Relaxed structures: C2/m CuAl(11-2) on I4/mmm CaO2(001)

2 cells of CuAl(11-2) on 10 of CaO2(001), with [1-10] along [100]; the film is strained by +3.9% and −4.1% in the plane and +0.4% along its normal. The learned potential PET-MAD placed the film on the substrate, for up to three pairs of terminations. DFT then relaxed up to 6 Å on each side of the interface, with the rest of the substrate held and the rest of the film rigid, and the same atoms of each slab alone.

The interface (50 Al, 60 Ca, 50 Cu and 120 O atoms), relaxed in r2SCAN+rVV10:
280
Lattice="6.5462 0 0 0 16.3656 0 0 0 46.08" pbc="T T F"
O 3.271 3.264 7.064
O 6.544 3.264 7.064
O 3.271 6.537 7.064
O 6.544 6.537 7.064
O 3.271 9.81 7.064
O 6.544 9.81 7.064
O 3.271 13.084 7.064
O 6.544 13.084 7.064
O 3.271 16.357 7.064
O 6.544 16.357 7.064
Ca 1.634 1.629 7.886
Ca 4.907 1.629 7.886
Ca 1.634 4.902 7.886
Ca 4.907 4.902 7.886
Ca 1.634 8.175 7.886
Ca 4.907 8.175 7.886
Ca 1.634 11.449 7.886
Ca 4.907 11.449 7.886
Ca 1.634 14.722 7.886
Ca 4.907 14.722 7.886
O 0 3.267 8.573
O 3.273 3.267 8.573
O 0 6.54 8.573
O 3.273 6.54 8.573
O 0 9.813 8.573
O 3.273 9.813 8.573
O 0 13.086 8.573
O 3.273 13.086 8.573
O 0 16.36 8.573
O 3.273 16.36 8.573
O 1.622 1.641 10.425
O 4.895 1.641 10.425
O 1.622 4.914 10.425
O 4.895 4.914 10.425
O 1.622 8.188 10.425
O 4.895 8.188 10.425
O 1.622 11.461 10.425
O 4.895 11.461 10.425
O 1.622 14.734 10.425
O 4.895 14.734 10.425
Ca 3.264 0.001 11.187
Ca 6.537 0.001 11.187
Ca 3.264 3.274 11.187
Ca 6.537 3.274 11.187
Ca 3.264 6.547 11.187
Ca 6.537 6.547 11.187
Ca 3.264 9.82 11.187
Ca 6.537 9.82 11.187
Ca 3.264 13.093 11.187
Ca 6.537 13.093 11.187
O 1.637 1.637 11.923
O 4.91 1.637 11.923
O 1.637 4.91 11.923
O 4.91 4.91 11.923
O 1.637 8.183 11.923
O 4.91 8.183 11.923
O 1.637 11.456 11.923
O 4.91 11.456 11.923
O 1.637 14.729 11.923
O 4.91 14.729 11.923
O 0 0 13.736
O 3.273 0 13.736
O 0 3.273 13.736
O 3.273 3.273 13.736
O 0 6.546 13.736
O 3.273 6.546 13.736
O 0 9.819 13.736
O 3.273 9.819 13.736
O 0 13.092 13.736
O 3.273 13.092 13.736
Ca 1.637 1.637 14.488
Ca 4.91 1.637 14.488
Ca 1.637 4.91 14.488
Ca 4.91 4.91 14.488
Ca 1.637 8.183 14.488
Ca 4.91 8.183 14.488
Ca 1.637 11.456 14.488
Ca 4.91 11.456 14.488
Ca 1.637 14.729 14.488
Ca 4.91 14.729 14.488
O 0 0 15.24
O 3.273 0 15.24
O 0 3.273 15.24
O 3.273 3.273 15.24
O 0 6.546 15.24
O 3.273 6.546 15.24
O 0 9.819 15.24
O 3.273 9.819 15.24
O 0 13.092 15.24
O 3.273 13.092 15.24
O 1.637 1.637 17.053
O 4.91 1.637 17.053
O 1.637 4.91 17.053
O 4.91 4.91 17.053
O 1.637 8.183 17.053
O 4.91 8.183 17.053
O 1.637 11.456 17.053
O 4.91 11.456 17.053
O 1.637 14.729 17.053
O 4.91 14.729 17.053
Ca 0 0 17.805
Ca 3.273 0 17.805
Ca 0 3.273 17.805
Ca 3.273 3.273 17.805
Ca 0 6.546 17.805
Ca 3.273 6.546 17.805
Ca 0 9.819 17.805
Ca 3.273 9.819 17.805
Ca 0 13.092 17.805
Ca 3.273 13.092 17.805
O 1.637 1.637 18.557
O 4.91 1.637 18.557
O 1.637 4.91 18.557
O 4.91 4.91 18.557
O 1.637 8.183 18.557
O 4.91 8.183 18.557
O 1.637 11.456 18.557
O 4.91 11.456 18.557
O 1.637 14.729 18.557
O 4.91 14.729 18.557
O 0 0 20.37
O 3.273 0 20.37
O 0 3.273 20.37
O 3.273 3.273 20.37
O 0 6.546 20.37
O 3.273 6.546 20.37
O 0 9.819 20.37
O 3.273 9.819 20.37
O 0 13.092 20.37
O 3.273 13.092 20.37
Ca 1.626 11.431 20.792
Ca 4.909 1.656 20.879
Ca 4.917 4.931 20.851
Ca 4.892 14.714 20.862
Ca 1.648 8.191 21.335
Ca 1.605 14.755 21.346
Ca 1.652 1.672 21.405
Ca 1.646 4.899 21.373
Ca 4.908 8.2 21.384
Ca 4.871 11.423 21.371
O 6.399 0.005 21.849
O 3.373 6.46 21.849
O 3.195 13.096 21.827
O 6.48 13.129 21.833
O 3.416 3.226 21.87
O 6.424 3.226 21.868
O 6.482 6.483 21.859
O 0.073 9.948 21.852
O 3.157 9.937 21.86
O 3.388 16.343 21.853
O 1.643 4.914 23.654
O 1.702 8.291 23.741
O 1.581 14.709 23.713
O 1.662 1.611 23.773
O 4.908 8.167 23.781
O 4.821 11.429 23.777
Ca 3.117 12.98 24.009
Ca 6.405 13.064 24.037
Ca 3.218 6.586 24.149
Ca 0.102 16.328 24.125
Ca 3.197 16.294 24.147
Ca 0.154 6.711 24.2
Ca 6.529 9.824 24.208
Ca 0.151 3.321 24.297
Ca 3.147 3.272 24.437
Ca 3.364 9.743 24.369
O 4.766 14.581 24.411
O 4.922 1.522 24.694
O 4.88 4.923 24.876
O 1.465 11.63 24.898
O 1.65 3.716 26.201
O 1.589 6.56 26.173
Al 4.577 14.219 26.157
O 3.056 13.323 26.342
Al 5.148 1.026 26.381
O 6.275 9.257 26.351
O 6.265 13.404 26.39
O 0.316 0.547 26.481
Al 1.478 12.475 26.497
Al 4.982 5.308 26.577
O 4.276 15.881 26.693
O 4.322 6.931 26.754
O 3.416 9.164 27.018
Al 1.224 5.11 27.21
Al 2.587 7.512 27.286
O 4.42 2.285 27.351
Al 5.129 8.491 27.368
Cu 1.344 2.439 27.547
Cu 0.829 10.274 27.529
Al 1.237 0.096 27.945
Cu 5.692 3.644 28.077
Cu 6.436 14.35 28.096
Cu 5.457 11.679 28.259
Al 3.131 10.373 28.402
Al 3.36 1.827 28.712
Cu 4.13 15.757 28.729
Cu 2.2 6.189 29.285
Cu 1.147 8.501 29.262
Cu 2.025 14.448 29.268
Cu 5.559 7.267 29.528
Al 0.65 2.42 29.84
Cu 0.058 4.972 29.791
Al 0.803 10.909 29.857
Cu 5.227 9.54 29.95
Cu 6.497 13.123 30.075
Al 6.442 15.53 30.196
Cu 5.02 1.099 30.417
Al 4.513 11.836 30.416
Al 4.71 3.536 30.452
Al 3.279 8.072 30.541
Cu 4.246 14.207 30.65
Cu 4.189 5.813 30.809
Al 2.778 16.152 30.799
Al 2.075 4.491 31.117
Al 0.849 6.872 31.131
Cu 2.808 2.197 31.217
Cu 2.831 10.387 31.209
Al 2.032 12.903 31.235
Cu 0.707 9.154 31.741
Cu 0.73 0.843 31.77
Cu 5.219 7.676 32.272
Al 5.911 5.149 32.418
Al 5.924 13.494 32.43
Cu 5.178 15.877 32.39
Al 5.186 1.917 32.756
Al 5.186 10.1 32.756
Cu 3.747 3.947 32.882
Cu 3.747 12.13 32.882
Al 3.319 6.354 33.051
Al 3.319 14.537 33.051
Cu 2.89 0.576 33.219
Cu 2.89 8.759 33.219
Al 1.451 2.606 33.348
Al 1.451 10.788 33.348
Al 0.656 7.456 33.74
Al 0.656 15.639 33.74
Cu 1.447 5.025 33.75
Cu 1.447 13.208 33.75
Cu 5.921 3.674 34.283
Cu 5.921 11.857 34.283
Cu 3.83 2.319 34.844
Cu 3.83 10.502 34.844
Al 4.636 8.092 34.872
Al 4.636 16.275 34.872
Al 3.871 4.739 35.296
Al 3.871 12.922 35.296
Cu 2.382 6.763 35.371
Cu 2.382 14.946 35.371
Al 1.993 0.982 35.613
Al 1.993 9.165 35.613
Cu 1.565 3.416 35.709
Cu 1.565 11.599 35.709
Al 0.081 5.402 35.868
Al 0.081 13.585 35.868
Al 5.92 2.095 36.212
Al 5.92 10.278 36.212
Cu 0.102 7.845 36.261
Cu 0.102 16.028 36.261
Cu 4.519 6.582 36.816
Cu 4.519 14.765 36.816
Al 3.259 2.728 37.365
Cu 2.481 5.132 37.35
Al 3.259 10.911 37.365
Cu 2.481 13.315 37.35
Al 2.388 7.475 37.888
Al 2.388 15.658 37.888
Cu 1.033 1.341 37.977
Cu 1.033 9.524 37.977
Cu 0.272 6.18 38.181
Cu 0.272 14.363 38.181
Al 0.779 3.746 38.28
Al 4.803 4.747 38.331
Al 0.779 11.929 38.28
Al 4.803 12.93 38.331
Al 5.386 0.008 38.497
Al 5.386 8.191 38.497
Cu 5.355 2.411 38.646
Cu 5.355 10.594 38.646
Cu 3.305 1.117 39.098
Cu 3.305 9.3 39.098

The strained slab of C2/m CuAl(11-2) alone (50 Al and 50 Cu atoms), relaxed in r2SCAN+rVV10:
100
Lattice="6.5462 0 0 0 16.3656 0 0 0 25.6" pbc="T T F"
Cu 1.201 2.284 6.989
Cu 1.201 10.467 6.989
Al 1.783 0.001 7.277
Al 5.795 0.936 7.27
Al 1.312 4.62 7.255
Al 1.784 8.184 7.278
Al 5.795 9.119 7.269
Al 1.311 12.803 7.254
Cu 6.263 6.62 7.414
Cu 6.263 14.803 7.414
Cu 5.629 3.389 7.639
Cu 5.629 11.571 7.639
Al 4.108 5.277 7.754
Al 4.108 13.46 7.754
Al 3.406 2.216 7.981
Al 3.406 10.399 7.982
Cu 4.1 7.737 8.206
Cu 4.099 15.92 8.206
Cu 2.065 6.346 8.764
Cu 2.065 14.529 8.764
Al 0.683 2.579 9.407
Cu 6.501 5.071 9.392
Al 0.684 10.762 9.407
Cu 6.501 13.254 9.392
Al 6.503 7.523 9.684
Al 6.503 15.706 9.684
Cu 4.983 1.29 9.866
Cu 4.983 9.473 9.866
Al 4.633 3.712 10
Al 4.633 11.895 10
Cu 4.22 6.134 10.223
Cu 4.22 14.317 10.223
Al 2.736 8.165 10.282
Al 2.735 16.347 10.282
Cu 2.766 2.382 10.73
Al 1.994 4.795 10.709
Cu 2.766 10.565 10.73
Al 1.994 12.978 10.709
Cu 0.694 1.015 11.337
Cu 0.694 9.198 11.337
Al 5.966 5.433 11.865
Cu 5.165 7.854 11.852
Al 5.966 13.615 11.865
Cu 5.165 16.037 11.852
Al 5.163 2.085 12.27
Al 5.163 10.267 12.27
Cu 3.724 4.114 12.397
Cu 3.724 12.297 12.397
Al 3.296 6.521 12.565
Al 3.296 14.704 12.565
Cu 2.867 0.744 12.733
Cu 2.867 8.926 12.733
Al 1.428 2.773 12.863
Al 1.428 10.956 12.863
Cu 1.424 5.192 13.265
Al 0.633 7.623 13.255
Cu 1.424 13.375 13.265
Al 0.633 15.806 13.255
Cu 5.898 3.841 13.797
Cu 5.898 12.024 13.797
Al 4.613 0.076 14.387
Cu 3.807 2.486 14.358
Al 4.613 8.259 14.387
Cu 3.807 10.669 14.358
Al 3.849 4.907 14.81
Al 3.849 13.089 14.81
Cu 2.36 6.93 14.886
Cu 2.36 15.113 14.886
Al 1.97 1.149 15.127
Al 1.97 9.332 15.127
Cu 1.542 3.583 15.223
Cu 1.542 11.766 15.223
Al 0.059 5.569 15.383
Al 0.059 13.752 15.383
Al 5.897 2.262 15.727
Al 5.897 10.445 15.727
Cu 0.08 8.012 15.775
Cu 0.08 16.195 15.775
Cu 4.497 6.75 16.331
Cu 4.497 14.932 16.331
Al 3.236 2.895 16.88
Cu 2.459 5.299 16.865
Al 3.236 11.078 16.88
Cu 2.459 13.482 16.865
Al 2.365 7.642 17.402
Al 2.365 15.825 17.402
Cu 1.011 1.509 17.492
Cu 1.011 9.691 17.492
Cu 0.25 6.347 17.695
Cu 0.25 14.53 17.695
Al 0.756 3.913 17.795
Al 4.78 4.914 17.846
Al 0.756 12.096 17.795
Al 4.78 13.097 17.846
Al 5.364 0.175 18.012
Al 5.364 8.358 18.012
Cu 5.332 2.578 18.16
Cu 5.332 10.761 18.16
Cu 3.283 1.284 18.612
Cu 3.283 9.467 18.612
